Relaxed point defects in BiYW2N6 (R3)

Each is one defect in a periodic cell, named by the atoms that it adds and removes. Nearby atoms may have rearranged, and its site needn't be the most stable one. Unless it was free, the lattice is the bulk crystal's, which may come from another functional.

One N vacancy (Bi6N35W12Y6, charge +3), loosely relaxed in r2SCAN:
59
Lattice="5.5918 -6.4568 -4.6724 -2.7959 8.071 -4.6724 5.5918 6.4568 4.6724" pbc="T T T"
N 3.943 2.807 -7.698
N 3.22 0.049 -7.552
W 2.783 1.645 -6.107
N 4.369 5.226 -5.379
N 7.226 5.658 -5.38
N 5.227 -1.512 -5.339
N 2.348 3.292 -5.284
N 1.627 6.02 -5.28
N 4.391 1.245 -5.239
Bi 2.835 -1.612 -4.754
Bi 5.59 3.254 -4.756
Bi 5.517 -6.265 -4.744
W 2.692 4.67 -3.914
W 5.651 0.014 -3.801
W 8.352 4.989 -3.776
N 4.024 3.611 -3.068
N 6.861 -1.172 -2.961
N 6.117 1.636 -2.969
N 0.405 1.686 -2.98
N 3.353 6.441 -3.015
N 1.298 8.516 -3.003
N 3.219 -3.18 -2.935
N 4.041 -0.424 -2.937
N 6.76 4.418 -2.936
N 1.171 4.455 -2.935
N 6.783 8.533 -2.943
N 3.953 9.402 -2.64
Y 5.573 -3.197 -2.522
Y 2.779 1.558 -2.533
Y 5.702 6.445 -2.469
Y -0.024 6.511 -2.46
Y 8.43 1.595 -2.377
W 2.904 7.742 -1.802
W 5.606 3.197 -1.454
W 0.032 3.264 -1.466
W 8.392 -1.672 -1.434
W 2.721 -1.604 -1.442
N 4.299 2.045 -0.732
N 1.582 7.032 -0.702
N 4.431 7.539 -0.675
N 4.296 11.759 -0.654
N 2.4 0.01 -0.594
N 9.945 2.167 -0.6
N 1.571 2.722 -0.638
N 7.201 6.942 -0.595
N 8.078 -0.12 -0.467
N 7.141 2.627 -0.519
N 5.24 4.784 -0.547
Bi 5.49 -0.041 -0.354
Bi 5.404 9.638 -0.22
Bi 2.827 4.842 -0.095
W 2.84 1.608 0.842
W 5.583 6.519 0.877
W 8.278 1.641 0.986
N 3.891 10.025 1.493
N 3.26 3.259 1.587
N 6.883 5.359 1.691
N 3.993 6.011 1.729
Y 5.605 3.428 2

One N vacancy (Bi6N35W12Y6, charge -3), loosely relaxed in r2SCAN:
59
Lattice="5.5918 -6.4568 -4.6724 -2.7959 8.071 -4.6724 5.5918 6.4568 4.6724" pbc="T T T"
N 3.79 2.797 -7.714
N 3.378 -0.019 -7.59
W 2.853 1.654 -6.184
N 5.276 -1.576 -5.275
N 4.361 1.117 -5.321
N 7.174 5.777 -5.29
N 1.537 5.936 -5.339
N 2.427 3.241 -5.236
N 4.313 5.445 -5.132
Bi 6.106 3.142 -4.813
W 5.63 -0.061 -3.871
W 2.857 4.741 -3.916
W 8.538 4.938 -3.829
N 3.37 -3.282 -2.962
N 3.827 -0.419 -2.994
N 0.567 1.556 -2.994
N 5.924 1.755 -2.952
N 1.011 4.436 -3.042
N 6.804 4.435 -2.966
N 6.738 8.381 -3.016
N 3.073 6.565 -2.918
N 3.887 9.313 -2.947
N 6.689 -1.081 -2.82
N 3.913 3.757 -2.833
N 1.12 8.64 -2.819
Y 2.908 1.639 -2.469
Y 8.358 1.55 -2.457
Y 5.574 6.346 -2.514
Y 5.706 -3.241 -2.415
Y 0.123 6.48 -2.429
W 2.845 -1.564 -1.567
W 0.059 3.31 -1.553
W 2.851 7.926 -1.566
W 8.421 -1.735 -1.475
W 5.645 3.17 -1.483
N 7.969 0.039 -0.654
N 9.935 2.057 -0.709
N 1.591 2.708 -0.716
N 5.131 4.895 -0.676
N 7.117 6.855 -0.727
N 4.238 11.662 -0.712
N 2.43 0.01 -0.572
N 4.358 7.597 -0.575
N 4.381 2.16 -0.483
N 7.181 2.734 -0.542
N 1.527 7.095 -0.469
Bi 5.78 -0.018 -0.147
Bi 2.929 4.808 -0.12
Bi 8.341 4.958 -0.138
Bi 5.556 9.801 -0.149
W 2.804 1.505 0.745
W 5.632 6.462 0.842
W 8.409 1.616 0.882
N 6.775 5.139 1.621
N 3.967 9.973 1.601
N 3.016 3.369 1.669
N 3.965 6.03 1.699
Y 5.507 3.234 2.042
Bi 5.507 6.648 4.533

One N vacancy (Bi6N35W12Y6, charge +1), loosely relaxed in r2SCAN:
59
Lattice="5.5918 -6.4568 -4.6724 -2.7959 8.071 -4.6724 5.5918 6.4568 4.6724" pbc="T T T"
N 3.892 2.797 -7.708
N 3.243 0.035 -7.573
W 2.818 1.62 -6.108
N 5.248 -1.526 -5.289
N 4.407 1.168 -5.31
N 2.41 3.301 -5.256
N 4.32 5.342 -5.254
N 7.192 5.783 -5.335
N 1.555 6.001 -5.341
Bi 6.083 3.098 -4.902
W 2.792 4.701 -3.856
W 5.576 -0.047 -3.79
W 8.429 4.946 -3.78
N 3.256 6.583 -3.07
N 3.254 -3.18 -2.984
N 3.956 -0.417 -2.955
N 0.467 1.639 -2.986
N 6.057 1.701 -3.047
N 6.779 4.42 -3.003
N 1.106 4.471 -2.995
N 6.765 8.48 -2.991
N 6.767 -1.158 -2.902
N 1.169 8.56 -2.918
N 3.924 3.729 -2.84
N 3.949 9.356 -2.82
Y 5.55 -3.229 -2.473
Y 2.81 1.61 -2.501
Y 5.618 6.421 -2.516
Y 0.014 6.486 -2.475
Y 8.407 1.597 -2.42
W 2.851 7.832 -1.613
W 2.72 -1.598 -1.457
W 5.589 3.175 -1.478
W 0.036 3.293 -1.484
W 8.356 -1.7 -1.438
N 1.605 2.745 -0.689
N 4.286 11.724 -0.651
N 2.395 0.043 -0.626
N 8.034 -0.043 -0.569
N 4.373 2.067 -0.65
N 9.981 2.131 -0.634
N 7.198 2.683 -0.595
N 5.228 4.832 -0.612
N 1.566 6.999 -0.611
N 7.175 6.956 -0.615
N 4.397 7.572 -0.621
Bi 5.644 -0.127 -0.226
Bi 11.049 0.15 -0.12
Bi 2.896 4.788 -0.112
Bi 8.351 4.812 -0.101
Bi 5.522 9.715 -0.14
W 2.768 1.562 0.845
W 8.302 1.631 0.92
W 5.595 6.48 0.876
N 3.226 3.292 1.588
N 3.971 10.051 1.619
N 6.827 5.244 1.664
N 3.984 6.039 1.718
Y 5.556 3.312 2.079

One N vacancy (Bi6N35W12Y6, charge -1), loosely relaxed in r2SCAN:
59
Lattice="5.5918 -6.4568 -4.6724 -2.7959 8.071 -4.6724 5.5918 6.4568 4.6724" pbc="T T T"
N 3.854 2.78 -7.701
N 3.297 -0.009 -7.551
W 2.859 1.609 -6.176
N 5.277 -1.514 -5.287
N 4.38 1.162 -5.291
N 7.175 5.809 -5.291
N 1.54 5.96 -5.338
N 2.405 3.223 -5.22
N 4.313 5.4 -5.185
Bi 6.14 3.138 -4.861
Bi -0.009 3.334 -4.785
W 2.888 4.689 -3.967
W 5.561 -0.028 -3.785
W 8.479 4.918 -3.779
N 3.281 -3.219 -2.959
N 3.908 -0.392 -2.974
N 0.501 1.604 -2.985
N 6.06 1.702 -3.019
N 1.037 4.45 -3.035
N 6.778 4.431 -2.981
N 3.19 6.559 -2.973
N 6.751 8.459 -3
N 6.713 -1.135 -2.883
N 3.967 3.709 -2.886
N 1.141 8.598 -2.883
N 3.905 9.34 -2.874
Y 5.625 -3.254 -2.451
Y 2.828 1.664 -2.53
Y 5.614 6.391 -2.527
Y 0.064 6.474 -2.466
Y 8.409 1.569 -2.406
W 2.867 7.853 -1.605
W 8.427 -1.715 -1.484
W 2.753 -1.602 -1.492
W 5.584 3.186 -1.478
W 0.058 3.335 -1.508
N 9.982 2.121 -0.657
N 1.608 2.745 -0.702
N 7.112 6.848 -0.694
N 4.264 11.72 -0.658
N 2.397 0.021 -0.626
N 7.968 0.011 -0.598
N 4.362 2.091 -0.59
N 7.182 2.733 -0.579
N 5.16 4.831 -0.627
N 1.537 7.047 -0.585
N 4.371 7.558 -0.589
Bi 5.723 -0.099 -0.189
Bi 8.309 4.878 -0.155
Bi 11.083 0.186 -0.123
Bi 2.878 4.836 -0.086
W 2.796 1.548 0.796
W 5.625 6.499 0.84
W 8.334 1.625 0.906
N 6.811 5.196 1.629
N 3.961 10.009 1.633
N 3.094 3.305 1.669
N 3.981 6.012 1.722
Y 5.544 3.292 2.073

One N vacancy (Bi6N35W12Y6, charge +2, atomic moments summing to 0.9 μB), loosely relaxed in r2SCAN:
59
Lattice="5.5918 -6.4568 -4.6724 -2.7959 8.071 -4.6724 5.5918 6.4568 4.6724" pbc="T T T"
N 3.947 2.808 -7.691
N 3.24 0.034 -7.572
W 2.76 1.66 -6.116
N 4.373 5.215 -5.386
N 7.24 5.668 -5.374
N 5.22 -1.517 -5.349
N 4.417 1.243 -5.288
N 1.665 5.994 -5.324
N 2.361 3.242 -5.235
Bi 2.838 -1.573 -4.772
Bi 5.55 3.204 -4.745
W 2.656 4.737 -3.922
W 5.654 0.008 -3.805
W 8.321 4.978 -3.778
N 4.048 3.59 -3.087
N 4.008 -0.413 -2.982
N 6.109 1.63 -2.961
N 0.435 1.7 -2.991
N 1.138 4.479 -2.951
N 3.321 6.444 -2.996
N 6.812 8.525 -2.955
N 3.225 -3.189 -2.936
N 6.834 -1.17 -2.944
N 6.777 4.444 -2.873
N 1.306 8.57 -2.932
Y 2.81 1.602 -2.551
N 3.979 9.392 -2.647
Y 5.572 -3.204 -2.522
Y 5.675 6.459 -2.469
Y 8.413 1.591 -2.375
Y -0.04 6.541 -2.45
W 2.875 7.758 -1.773
W 2.712 -1.607 -1.465
W 5.595 3.208 -1.45
W 0.041 3.26 -1.476
W 8.394 -1.698 -1.445
N 4.303 2.066 -0.716
N 1.582 7.029 -0.667
N 4.456 7.539 -0.672
N 4.307 11.763 -0.673
N 9.952 2.152 -0.621
N 1.567 2.728 -0.634
N 7.204 6.909 -0.609
N 8.065 -0.14 -0.464
N 2.476 -0.003 -0.535
N 7.141 2.616 -0.52
N 5.232 4.781 -0.511
Bi 5.507 -0.065 -0.325
Bi 5.389 9.636 -0.222
Bi 11.101 0.17 -0.07
Bi 2.863 4.83 -0.089
W 2.827 1.59 0.832
W 5.585 6.532 0.88
W 8.279 1.652 0.965
N 3.857 9.986 1.445
N 3.269 3.293 1.575
N 6.877 5.362 1.704
N 3.988 6.042 1.736
Y 5.599 3.413 1.979

One Y vacancy (Bi6N36W12Y5, charge -3), loosely relaxed in r2SCAN:
59
Lattice="5.5918 -6.4568 -4.6724 -2.7959 8.071 -4.6724 5.5918 6.4568 4.6724" pbc="T T T"
N 3.289 0.056 -7.689
N 3.916 2.85 -7.608
W 2.797 1.608 -6.117
N 4.426 1.096 -5.353
N 1.594 5.959 -5.359
N 7.211 6.014 -5.363
N 5.171 -1.569 -5.337
N 2.432 3.285 -5.32
N 4.369 5.325 -5.304
Bi 5.672 3.153 -4.764
Bi 0.022 3.318 -4.774
W 5.501 -0.058 -3.816
W 2.831 4.746 -3.811
W 8.399 4.859 -3.844
N 3.265 -3.256 -3.052
N 3.249 6.523 -3.065
N 6.806 -1.214 -3.016
N 6.049 1.655 -3.043
N 1.134 4.417 -2.987
N 6.764 4.477 -3.032
N 6.768 8.418 -3.024
N 3.916 9.296 -3.033
N 4.025 -0.56 -2.923
N 0.33 1.652 -2.949
N 4.056 3.785 -2.909
N 1.162 8.489 -2.916
Y 5.569 -3.16 -2.501
Y 8.406 1.614 -2.504
Y 0.009 6.429 -2.481
Y 5.542 6.394 -2.485
W 8.358 -1.636 -1.496
W 2.813 8.049 -1.487
W 2.773 -1.523 -1.448
W 0.064 3.187 -1.446
W 5.523 3.166 -1.449
N 7.959 0.01 -0.664
N 9.932 2.058 -0.673
N 7.238 2.723 -0.711
N 7.134 6.942 -0.661
N 4.431 7.599 -0.679
N 2.377 9.714 -0.664
N 4.348 11.745 -0.691
N 5.234 4.854 -0.643
N 1.628 6.919 -0.639
N 2.433 -0.039 -0.456
N 4.403 2.149 -0.467
N 1.501 2.74 -0.471
Bi 5.617 -0.041 -0.108
Bi 8.337 4.776 -0.138
Bi 2.852 4.863 -0.071
W 8.382 1.583 0.821
W 2.774 1.587 0.912
W 5.65 6.532 0.862
N 3.938 6.059 1.62
N 3.261 3.263 1.7
N 6.821 5.257 1.681
N 3.965 10.114 1.652
Y 5.598 3.252 2.157
Bi 5.558 6.454 4.561

One Bi vacancy (Bi5N36W12Y6, charge -3), loosely relaxed in r2SCAN:
59
Lattice="5.5918 -6.4568 -4.6724 -2.7959 8.071 -4.6724 5.5918 6.4568 4.6724" pbc="T T T"
N 3.208 -0.038 -7.533
N 4.015 2.846 -7.509
W 2.783 1.616 -6.116
N 5.186 -1.612 -5.307
N 4.395 1.112 -5.312
N 2.405 3.261 -5.266
N 4.378 5.331 -5.333
N 7.19 5.894 -5.322
N 1.572 5.969 -5.322
Bi 5.63 3.289 -4.791
W 5.577 -0.022 -3.813
W 2.778 4.82 -3.817
W 8.413 4.95 -3.828
N 3.278 -3.201 -3.064
N 6.693 4.468 -3.078
N 3.934 9.273 -3.055
N 6.742 -1.214 -2.994
N 3.91 -0.381 -2.98
N 6.084 1.638 -3.043
N 0.454 1.662 -3.019
N 3.967 3.612 -2.997
N 1.16 4.479 -2.961
N 3.317 6.475 -3.039
N 1.188 8.434 -3.029
N 6.774 8.536 -2.852
Y 2.769 1.628 -2.466
Y 8.393 1.605 -2.475
Y 5.618 6.482 -2.468
Y 5.566 -3.235 -2.432
Y -0.022 6.458 -2.448
W 8.473 -1.64 -1.475
W -0.04 3.151 -1.462
W 5.596 3.238 -1.502
W 2.771 8.04 -1.504
W 2.749 -1.545 -1.441
N 4.408 2.089 -0.67
N 7.202 2.768 -0.717
N 1.567 6.899 -0.658
N 4.413 7.588 -0.672
N 2.399 9.663 -0.694
N 2.435 0.028 -0.59
N 8.043 0.036 -0.635
N 9.927 2.123 -0.619
N 1.619 2.709 -0.647
N 5.199 4.888 -0.645
N 7.156 6.957 -0.588
N 4.32 11.771 -0.635
Bi 5.625 0.015 -0.106
Bi 2.826 4.771 -0.113
Bi 8.446 4.784 -0.099
Bi 5.517 9.664 -0.117
W 8.478 1.517 0.844
W 2.695 1.547 0.86
W 5.587 6.435 0.874
N 3.299 3.276 1.612
N 3.986 10.054 1.633
N 6.775 5.248 1.687
N 3.915 6.05 1.651
Y 5.619 3.195 2.172

One Bi vacancy (Bi5N36W12Y6, charge -4, atomic moments summing to 0.9 μB), loosely relaxed in r2SCAN:
59
Lattice="5.5918 -6.4568 -4.6724 -2.7959 8.071 -4.6724 5.5918 6.4568 4.6724" pbc="T T T"
N 3.213 -0.032 -7.505
N 4.019 2.858 -7.501
W 2.784 1.612 -6.112
N 5.167 -1.592 -5.345
N 4.406 1.127 -5.298
N 2.413 3.275 -5.262
N 4.395 5.338 -5.33
N 7.209 5.927 -5.286
N 1.588 5.964 -5.34
Bi 5.632 3.273 -4.794
W 5.57 -0.026 -3.816
W 2.771 4.806 -3.822
W 8.391 4.971 -3.829
N 3.274 -3.189 -3.077
N 6.689 4.476 -3.071
N 3.317 6.485 -3.05
N 1.192 8.408 -3.06
N 3.94 9.281 -3.054
N 6.741 -1.231 -3.009
N 3.918 -0.371 -2.978
N 6.09 1.648 -3.041
N 0.456 1.677 -3.015
N 3.968 3.61 -2.993
N 1.17 4.485 -2.95
N 6.771 8.538 -2.84
Y 2.754 1.62 -2.467
Y 8.389 1.598 -2.471
Y 5.605 6.482 -2.481
Y 5.553 -3.24 -2.436
Y -0.031 6.45 -2.448
W 8.49 -1.649 -1.478
W -0.036 3.121 -1.48
W 5.591 3.234 -1.506
W 2.758 8.028 -1.516
W 2.736 -1.561 -1.444
N 4.401 2.1 -0.664
N 7.208 2.777 -0.728
N 5.203 4.902 -0.65
N 4.414 7.594 -0.69
N 2.383 9.672 -0.729
N 2.442 0.024 -0.61
N 8.053 0.05 -0.635
N 9.941 2.118 -0.607
N 1.63 2.709 -0.627
N 1.573 6.9 -0.644
N 7.155 6.969 -0.566
N 4.322 11.781 -0.604
Bi 5.588 -0.011 -0.099
Bi 2.815 4.77 -0.084
Bi 8.467 4.766 -0.118
Bi 5.496 9.632 -0.105
W 8.467 1.5 0.836
W 2.678 1.572 0.842
W 5.595 6.416 0.859
N 3.334 3.283 1.65
N 3.973 10.038 1.609
N 6.778 5.25 1.699
N 3.921 6.063 1.656
Y 5.628 3.184 2.186

One W vacancy (Bi6N36W11Y6, charge -6), loosely relaxed in r2SCAN:
59
Lattice="5.5918 -6.4568 -4.6724 -2.7959 8.071 -4.6724 5.5918 6.4568 4.6724" pbc="T T T"
N 3.352 0.025 -7.758
N 3.698 2.803 -7.528
W 2.838 1.692 -6.127
N 5.231 -1.58 -5.287
N 4.455 1.096 -5.295
N 1.632 5.819 -5.283
N 4.393 5.343 -5.248
N 7.219 6.003 -5.212
N 2.431 3.186 -5.146
Bi 5.52 3.206 -4.823
W 8.397 4.865 -3.852
W 5.567 -0.018 -3.777
W 2.779 4.905 -3.749
N 3.311 -3.168 -3.081
N 0.532 1.673 -3.077
N 3.865 9.351 -3.102
N 6.748 -1.253 -3.003
N 3.943 -0.395 -2.959
N 6.058 1.653 -3.006
N 4.028 3.562 -3.037
N 6.786 4.478 -2.991
N 1.192 4.514 -2.896
N 3.344 6.416 -2.874
N 1.344 8.21 -2.884
N 6.658 8.549 -2.846
Y 8.316 1.643 -2.488
Y 5.632 6.498 -2.472
Y 5.643 -3.256 -2.413
Y 2.794 1.606 -2.377
Y 0.003 6.501 -2.42
W 2.855 -1.817 -1.538
W 8.492 -1.671 -1.453
W -0.122 3.266 -1.516
W 5.539 3.311 -1.512
W 2.649 8.034 -1.475
N 2.517 -0.129 -0.772
N 7.184 6.866 -0.761
N 8.015 0.13 -0.659
N 9.877 2.141 -0.66
N 1.479 2.642 -0.734
N 7.183 2.848 -0.726
N 5.129 4.918 -0.662
N 4.487 7.613 -0.7
N 4.338 11.718 -0.716
N 4.399 2.167 -0.641
N 2.404 9.718 -0.619
N 1.606 6.921 -0.5
Bi 5.576 9.529 -0.169
Bi 0.465 0.273 -0.063
Bi 8.307 4.814 -0.106
Bi 5.294 0.196 -0.039
Bi 2.697 4.453 -0.036
W 8.372 1.464 0.748
W 5.494 6.475 0.81
N 6.718 5.188 1.547
N 4.034 10.063 1.618
N 3.36 3.542 1.801
N 3.973 6.194 1.766
Y 5.538 3.197 2.169

One interstitial N atom (Bi6N37W12Y6, charge +1), loosely relaxed in r2SCAN:
61
Lattice="5.5918 -6.4568 -4.6724 -2.7959 8.071 -4.6724 5.5918 6.4568 4.6724" pbc="T T T"
N 3.232 0.023 -7.671
N 3.925 2.804 -7.66
W 2.799 1.589 -6.121
N 5.292 -1.533 -5.317
N 2.393 3.261 -5.285
N 4.347 5.324 -5.3
N 7.169 5.935 -5.326
N 1.559 5.976 -5.302
N 4.345 1.11 -5.244
Bi 0.066 3.242 -4.773
Bi 5.49 3.333 -4.81
W 2.754 4.819 -3.808
W 8.436 4.826 -3.821
W 5.549 0 -3.74
N 0.448 1.654 -3.056
N 6.733 4.332 -3.057
N 1.176 8.488 -3.067
N 3.237 -3.21 -2.952
N 6.775 -1.206 -2.962
N 3.893 -0.469 -2.957
N 3.948 3.648 -2.968
N 1.112 4.481 -2.984
N 3.274 6.476 -3.002
N 6.766 8.499 -2.96
N 3.908 9.294 -3.017
N 5.913 1.56 -2.829
Y 5.716 6.375 -2.607
Y 5.575 -3.217 -2.474
Y 2.793 1.593 -2.485
Y 0.009 6.549 -2.414
Y 8.352 1.645 -2.346
W 3.114 7.99 -1.703
W 2.746 -1.638 -1.459
W 8.379 -1.601 -1.473
W 5.567 3.222 -1.453
W -0.005 3.262 -1.459
N 4.615 7.515 -0.822
N 1.606 2.735 -0.696
N 7.192 6.878 -0.658
N 2.273 9.597 -0.66
N 4.284 11.735 -0.664
N 2.348 0.012 -0.638
N 8.011 0.013 -0.6
N 4.337 2.077 -0.622
N 9.955 2.148 -0.567
N 7.151 2.765 -0.59
N 5.162 4.867 -0.636
N 1.5 7.258 -0.554
Bi 5.554 0.031 -0.217
Bi 2.775 4.82 -0.09
Bi 8.386 4.854 -0.087
N 2.265 8.327 0.054
W 2.782 1.595 0.838
W 5.567 6.434 0.836
W 8.416 1.613 0.881
N 3.243 3.288 1.621
N 6.763 5.235 1.663
N 3.924 6.082 1.662
N 3.982 10.101 1.706
Y 5.557 3.234 2.14
Bi 5.614 6.473 4.558

One interstitial N atom (Bi6N37W12Y6, charge +3), loosely relaxed in r2SCAN:
61
Lattice="5.5918 -6.4568 -4.6724 -2.7959 8.071 -4.6724 5.5918 6.4568 4.6724" pbc="T T T"
N 3.187 0.053 -7.671
N 3.926 2.796 -7.651
W 2.824 1.583 -6.132
N 4.318 5.314 -5.37
N 5.319 -1.507 -5.317
N 4.413 1.109 -5.286
N 2.376 3.258 -5.283
N 7.152 5.862 -5.337
N 1.556 5.975 -5.276
Bi 5.405 3.383 -4.775
W 2.679 4.698 -3.897
W 8.441 4.826 -3.808
W 5.511 -0.013 -3.747
N 6.753 4.316 -3.05
N 3.305 6.465 -3.097
N 6.769 -1.192 -2.97
N 0.412 1.685 -3.039
N 3.949 3.638 -2.985
N 3.922 9.341 -3.001
N 3.205 -3.208 -2.911
N 3.913 -0.474 -2.908
N 1.152 4.469 -2.935
N 1.189 8.498 -2.915
N 6.776 8.52 -2.929
N 5.893 1.537 -2.792
Y 5.789 6.361 -2.555
Y 5.587 -3.225 -2.525
Y -0.068 6.49 -2.504
Y 2.742 1.573 -2.442
Y 8.331 1.657 -2.335
W 3.152 7.928 -1.998
W 8.389 -1.621 -1.485
W 2.74 -1.649 -1.44
W 5.552 3.198 -1.438
W -0.013 3.279 -1.447
N 4.547 7.524 -0.82
N 1.596 2.733 -0.671
N 2.37 0.001 -0.56
N 7.992 0.003 -0.592
N 4.328 2.057 -0.596
N 7.15 2.757 -0.571
N 5.167 4.837 -0.604
N 7.201 6.91 -0.64
N 2.539 9.521 -0.611
N 4.277 11.752 -0.642
Bi 5.596 0.002 -0.461
N 9.942 2.164 -0.541
N 1.728 7.379 -0.484
Bi 5.563 9.59 -0.167
Bi 0.037 0.027 -0.112
Bi 2.76 4.774 -0.091
Bi 8.315 4.847 -0.075
N 2.058 8.528 0.122
W 5.52 6.475 0.833
W 2.818 1.552 0.888
W 8.474 1.646 0.871
N 3.236 3.307 1.589
N 6.778 5.283 1.657
N 3.934 6.083 1.701
N 4.021 10.155 1.742
Y 5.558 3.29 2.082

One interstitial N atom (Bi6N37W12Y6, charge -1), loosely relaxed in r2SCAN:
61
Lattice="5.5918 -6.4568 -4.6724 -2.7959 8.071 -4.6724 5.5918 6.4568 4.6724" pbc="T T T"
N 4.067 1.998 -7.885
N 4.156 3.271 -7.27
N 3.062 -0.244 -7.247
W 2.834 1.676 -6.122
N 5.171 -1.529 -5.346
N 4.349 5.311 -5.277
N 1.577 6.03 -5.326
N 4.384 1.202 -5.239
N 2.323 3.299 -5.179
N 7.18 5.932 -5.235
Bi 2.841 -1.479 -4.879
Bi 5.691 3.282 -4.849
W 5.645 -0.018 -3.808
W 2.756 4.772 -3.781
W 8.378 4.831 -3.723
N 3.942 -0.499 -3.092
N 3.296 6.529 -3.05
N 6.791 -1.197 -2.951
N 0.485 1.713 -2.978
N 6.611 4.367 -3.037
N 1.073 4.51 -2.957
N 1.243 8.521 -2.956
N 6.895 8.508 -3.023
N 3.97 9.237 -2.988
N 3.114 -3.227 -2.878
N 5.986 1.615 -2.934
N 3.906 3.672 -2.873
Y 2.844 1.572 -2.659
Y -0.088 6.52 -2.458
Y 5.66 6.48 -2.461
Y 5.445 -3.075 -2.431
Y 8.349 1.591 -2.449
W 8.398 -1.717 -1.473
W 2.813 8.008 -1.465
W 2.74 -1.53 -1.423
W 0.029 3.243 -1.444
W 5.62 3.232 -1.442
N 2.557 0.202 -0.794
N 2.443 9.706 -0.693
N 8.028 -0.018 -0.635
N 9.924 2.126 -0.619
N 7.193 2.695 -0.615
N 1.552 2.764 -0.552
N 5.298 4.93 -0.607
N 1.547 6.974 -0.603
N 4.43 7.561 -0.645
N 4.356 2.224 -0.525
N 7.209 7.023 -0.501
N 4.326 12.008 -0.376
Bi 5.739 -0.08 -0.112
Bi 2.953 4.747 -0.075
Bi 5.575 9.682 -0.039
W 2.893 1.531 0.801
W 8.374 1.657 0.88
W 5.607 6.454 0.894
N 3.409 3.38 1.643
N 3.966 6.115 1.72
N 3.932 10.013 1.698
N 6.768 5.295 1.78
Y 5.638 3.195 2.242
Bi 5.407 6.515 4.39

One interstitial N atom (Bi6N37W12Y6, charge +2, atomic moments summing to 0.8 μB), loosely relaxed in r2SCAN:
61
Lattice="5.5918 -6.4568 -4.6724 -2.7959 8.071 -4.6724 5.5918 6.4568 4.6724" pbc="T T T"
N 3.216 0.03 -7.661
N 3.922 2.799 -7.658
W 2.812 1.601 -6.122
N 5.301 -1.516 -5.314
N 4.373 1.121 -5.26
N 2.387 3.28 -5.276
N 4.334 5.319 -5.323
N 7.17 5.882 -5.341
N 1.554 5.998 -5.291
Bi 5.482 3.359 -4.8
W 2.733 4.765 -3.85
W 8.438 4.83 -3.815
W 5.532 -0.005 -3.745
N 6.742 4.332 -3.052
N 1.185 8.49 -3.064
N 6.786 -1.187 -2.963
N 0.43 1.659 -3.035
N 3.953 3.653 -2.976
N 1.128 4.481 -2.97
N 3.289 6.489 -3.035
N 3.91 9.319 -2.987
N 3.226 -3.206 -2.925
N 3.912 -0.465 -2.931
N 5.919 1.574 -2.854
N 6.774 8.509 -2.942
Y 5.74 6.374 -2.58
Y 5.585 -3.211 -2.494
Y 2.773 1.588 -2.476
Y -0.009 6.537 -2.453
Y 8.353 1.637 -2.327
W 3.136 7.955 -1.815
W 2.733 -1.64 -1.452
W 8.378 -1.606 -1.47
W 5.567 3.209 -1.455
W -0.013 3.276 -1.451
N 4.583 7.514 -0.795
N 1.601 2.743 -0.69
N 7.197 6.901 -0.651
N 4.282 11.73 -0.654
N 2.332 0.011 -0.624
N 8.02 -0.008 -0.57
N 4.326 2.063 -0.642
N 7.15 2.748 -0.575
N 5.17 4.845 -0.623
N 1.567 7.288 -0.568
N 2.353 9.542 -0.639
N 9.951 2.16 -0.541
Bi 5.545 0.01 -0.274
Bi 2.77 4.799 -0.089
Bi 8.34 4.852 -0.083
Bi 5.615 9.675 -0.119
N 2.222 8.346 0.077
W 2.782 1.583 0.839
W 5.55 6.456 0.84
W 8.433 1.63 0.893
N 3.234 3.289 1.601
N 6.78 5.247 1.651
N 3.939 6.072 1.689
N 3.991 10.108 1.715
Y 5.55 3.269 2.106
Bi 5.602 6.475 4.559

One interstitial Y atom (Bi6N36W12Y7, charge +3), loosely relaxed in r2SCAN:
61
Lattice="5.5918 -6.4568 -4.6724 -2.7959 8.071 -4.6724 5.5918 6.4568 4.6724" pbc="T T T"
N 3.256 0.028 -7.68
N 3.856 2.976 -7.672
Y 2.019 4.089 -6.431
W 2.809 1.313 -6.091
N 4 5.35 -5.712
N 4.561 0.951 -5.442
N 5.255 -1.729 -5.26
N 6.9 5.712 -5.087
N 1.367 5.869 -5.079
Bi 5.417 3.238 -4.988
N 2.594 2.799 -4.833
Bi 5.595 -6.405 -4.669
W 5.581 0.198 -3.871
W 8.292 4.784 -3.78
W 2.848 4.906 -3.708
Y 6.393 -2.738 -3.521
N 7.167 -0.707 -3.132
N 0.488 1.639 -3.061
N 5.993 1.852 -3.097
N 3.199 -3.199 -3.032
N 4.276 3.917 -2.958
N 3.294 6.607 -3.038
N 1.2 8.528 -2.989
N 4.158 -0.37 -2.852
N 3.88 9.361 -2.892
N 1.36 4.419 -2.791
N 6.744 8.539 -2.773
Y 2.79 1.699 -2.563
N 6.955 4.447 -2.639
Y 0.041 6.337 -2.608
Y 8.32 1.445 -2.498
Y 5.594 6.379 -2.455
W -0.078 3.12 -1.589
W 2.717 8.105 -1.491
W 2.637 -1.637 -1.446
W 8.343 -1.619 -1.429
W 5.619 3.156 -1.448
N 1.528 6.928 -0.809
N 4.356 2.043 -0.674
N 9.966 2.021 -0.654
N 7.245 2.591 -0.664
N 1.632 2.718 -0.734
N 4.149 11.851 -0.708
N 2.339 0.028 -0.581
N 7.175 6.724 -0.637
N 4.365 7.479 -0.581
N 2.355 9.655 -0.519
N 7.98 -0.063 -0.449
N 5.229 4.741 -0.433
Bi 2.958 4.918 -0.427
Bi 5.496 -0.171 -0.252
Bi 8.463 4.648 -0.133
Bi 5.369 9.423 -0.097
W 2.808 1.532 0.777
W 8.237 1.529 0.894
W 5.614 6.342 0.937
N 3.147 3.306 1.543
N 6.948 5.267 1.65
N 4.081 10.034 1.614
N 4.203 5.901 2.033
Y 5.469 3.313 2.155
